Relaxed structures: Fm-3m YSe(100) on Fm-3m TiN(100)

5 cells of YSe(100) on 9 of TiN(100), with [031] along [011]; the film is strained by −1.1% and −1.1% in the plane and +0.4% along its normal. The learned potential PET-MAD placed the film on the substrate, for up to three pairs of terminations. DFT then relaxed up to 6 Å on each side of the interface, with the rest of the substrate held and the rest of the film rigid, and the same atoms of each slab alone.

The interface (54 N, 25 Se, 54 Ti and 25 Y atoms), relaxed in r2SCAN+rVV10:
158
Lattice="8.9787 0 0 0 8.9787 0 0 0 38.4" pbc="T T F"
N 0.001 0 6.578
N 2.994 0 6.578
N 5.987 0 6.578
N 0.001 2.993 6.578
N 2.994 2.993 6.578
N 5.987 2.993 6.578
N 0.001 5.985 6.578
N 2.994 5.985 6.578
N 5.987 5.985 6.578
Ti 1.496 1.494 6.761
Ti 4.489 1.494 6.761
Ti 7.482 1.494 6.761
Ti 1.496 4.487 6.761
Ti 4.489 4.487 6.761
Ti 7.482 4.487 6.761
Ti 1.496 7.48 6.761
Ti 4.489 7.48 6.761
Ti 7.482 7.48 6.761
N 1.496 1.495 8.741
N 4.489 1.495 8.741
N 7.482 1.495 8.741
N 1.496 4.488 8.741
N 4.489 4.488 8.741
N 7.482 4.488 8.741
N 1.496 7.481 8.741
N 4.489 7.481 8.741
N 7.482 7.481 8.741
Ti 2.991 2.991 8.761
Ti 5.984 2.991 8.761
Ti 8.976 2.991 8.761
Ti 2.991 5.984 8.761
Ti 5.984 5.984 8.761
Ti 8.976 5.984 8.761
Ti 2.991 8.977 8.761
Ti 5.984 8.977 8.761
Ti 8.976 8.977 8.761
Ti 1.494 1.496 10.842
Ti 4.487 1.496 10.842
Ti 7.48 1.496 10.842
Ti 1.494 4.489 10.842
Ti 4.487 4.489 10.842
Ti 7.48 4.489 10.842
Ti 1.494 7.482 10.842
Ti 4.487 7.482 10.842
Ti 7.48 7.482 10.842
N -0.001 2.992 10.871
N 2.992 2.992 10.871
N 5.985 2.992 10.871
N -0.001 5.984 10.871
N 2.992 5.984 10.871
N 5.985 5.984 10.871
N -0.001 8.977 10.871
N 2.992 8.977 10.871
N 5.985 8.977 10.871
N 1.492 1.495 12.934
N 4.484 1.497 12.949
N 7.481 1.493 12.934
N 1.496 4.492 12.949
N 4.487 4.489 12.923
N 7.479 4.486 12.949
N 1.494 7.484 12.934
N 4.49 7.481 12.949
N 7.483 7.482 12.934
Ti 5.977 0 12.991
Ti 8.977 -0.001 12.972
Ti -0.001 3 12.991
Ti 2.978 2.988 12.976
Ti 5.989 2.979 12.976
Ti 2.986 5.998 12.976
Ti 5.997 5.99 12.976
Ti 8.976 5.978 12.991
Ti 2.998 8.977 12.991
Ti 1.51 1.506 15.027
Ti 7.471 1.51 15.027
Ti 4.486 4.489 15.004
Ti 1.504 7.466 15.027
Ti 7.465 7.473 15.027
N 5.985 0.002 15.087
N 8.977 -0.001 15.06
Ti 4.464 1.489 15.057
N 0 2.991 15.087
N 2.987 3 15.064
N 5.976 2.989 15.064
Ti 1.488 4.512 15.057
Ti 7.488 4.465 15.057
N 2.999 5.989 15.064
N 5.988 5.977 15.064
N 8.975 5.987 15.087
Ti 4.511 7.489 15.057
N 2.989 8.976 15.087
Ti 8.977 0 16.995
Ti 5.918 2.962 17.04
Ti 2.961 3.059 17.04
Ti 6.014 5.919 17.04
Ti 3.057 6.016 17.041
Ti 6.025 0.022 17.091
Ti 0.02 2.952 17.091
N 4.487 4.489 17.097
Ti 8.954 6.026 17.091
Ti 2.95 8.956 17.091
N 1.499 1.483 17.192
N 7.493 1.5 17.192
N 1.482 7.478 17.191
N 7.476 7.495 17.192
N 4.425 1.526 17.375
N 7.45 4.426 17.375
N 1.524 4.551 17.376
N 4.55 7.452 17.376
Y 3.736 1.779 19.811
Y 7.195 3.737 19.812
Y 1.777 5.236 19.81
Y 5.235 7.197 19.81
Se 6.351 0.881 20.103
Se 0.879 2.621 20.104
Se 4.486 4.488 20.131
Se 8.092 6.353 20.103
Se 2.619 8.094 20.103
Y 8.975 8.976 20.373
Se 3.588 1.795 22.915
Se 7.178 3.59 22.915
Se 1.794 5.385 22.914
Se 5.383 7.179 22.914
Y 6.297 0.883 22.971
Y 0.881 2.675 22.972
Y 4.486 4.487 22.951
Y 8.09 6.3 22.972
Y 2.674 8.092 22.971
Se 8.975 8.977 23.096
Se 6.281 0.896 25.877
Y 3.587 1.794 25.877
Se 0.894 2.692 25.877
Y 7.179 3.59 25.877
Se 4.485 4.488 25.877
Y 1.792 5.386 25.877
Se 8.077 6.284 25.877
Y 5.383 7.182 25.877
Se 2.69 8.079 25.877
Y 8.975 8.977 25.877
Se 3.587 1.791 28.671
Se 7.179 3.587 28.671
Se 1.791 5.383 28.671
Se 5.383 7.179 28.671
Se 8.974 8.974 28.671
Y 6.282 0.891 28.835
Y 0.895 2.687 28.835
Y 4.487 4.483 28.835
Y 8.078 6.279 28.835
Y 2.691 8.075 28.835
Y 3.59 1.794 31.399
Y 7.181 3.59 31.399
Y 1.794 5.385 31.399
Y 5.386 7.181 31.399
Y 8.977 8.977 31.399
Se 6.282 0.897 31.818
Se 0.895 2.692 31.818
Se 4.487 4.488 31.818
Se 8.078 6.284 31.818
Se 2.691 8.08 31.818

The strained slab of Fm-3m YSe(100) alone (25 Se and 25 Y atoms), relaxed in r2SCAN+rVV10:
50
Lattice="8.9787 0 0 0 8.9787 0 0 0 25.6" pbc="T T F"
Se 6.282 0.901 6.752
Se 0.895 2.697 6.752
Se 4.487 4.492 6.752
Se 8.078 6.288 6.752
Se 2.691 8.084 6.752
Y 8.976 0.003 7.264
Y 3.589 1.799 7.264
Y 7.18 3.595 7.264
Y 1.793 5.39 7.264
Y 5.385 7.186 7.264
Y 6.282 0.9 9.741
Y 0.895 2.696 9.741
Y 4.487 4.492 9.741
Y 8.078 6.287 9.741
Y 2.691 8.083 9.741
Se 8.976 0.002 10.009
Se 3.589 1.798 10.009
Se 7.18 3.594 10.009
Se 1.793 5.39 10.009
Se 5.385 7.185 10.009
Y 8.976 0.004 12.806
Se 6.282 0.901 12.806
Y 3.588 1.799 12.806
Se 0.895 2.697 12.806
Y 7.18 3.595 12.806
Se 4.486 4.493 12.806
Y 1.793 5.391 12.806
Se 8.078 6.289 12.806
Y 5.384 7.186 12.806
Se 2.691 8.084 12.806
Se 8.975 0.001 15.6
Se 3.588 1.796 15.6
Se 7.18 3.592 15.6
Se 1.792 5.388 15.6
Se 5.384 7.184 15.6
Y 6.283 0.896 15.764
Y 0.896 2.692 15.764
Y 4.488 4.488 15.764
Y 8.079 6.284 15.764
Y 2.692 8.079 15.764
Y -0.001 0.003 18.328
Y 3.591 1.799 18.328
Y 7.182 3.595 18.328
Y 1.795 5.39 18.328
Y 5.386 7.186 18.328
Se 6.284 0.902 18.747
Se 0.896 2.697 18.747
Se 4.488 4.493 18.747
Se 8.079 6.289 18.747
Se 2.692 8.085 18.747
